Relaxed structures from a DFT study of gaseous ReI; name: rhenium monoiodide

They can include metastable forms and fragments. An ion may have rearranged or come apart. Learned potentials proposed many of the starting structures.

The neutral form of ReI (1 I and 1 Re atoms, septet), relaxed in ωB97X-D3(BJ):
2
pbc="F F F"
Re 0.808 1.04 0.148
I -0.808 -1.04 -0.148

The cation of ReI (1 I and 1 Re atoms, charge +1, sextet), relaxed in ωB97X-D3(BJ):
2
pbc="F F F"
Re 0.77 0.957 0.144
I -0.77 -0.957 -0.144

The anion of ReI (1 I and 1 Re atoms, charge -1, sextet), relaxed in ωB97X-D3(BJ):
2
pbc="F F F"
Re 0.871 1.064 0.117
I -0.871 -1.064 -0.117
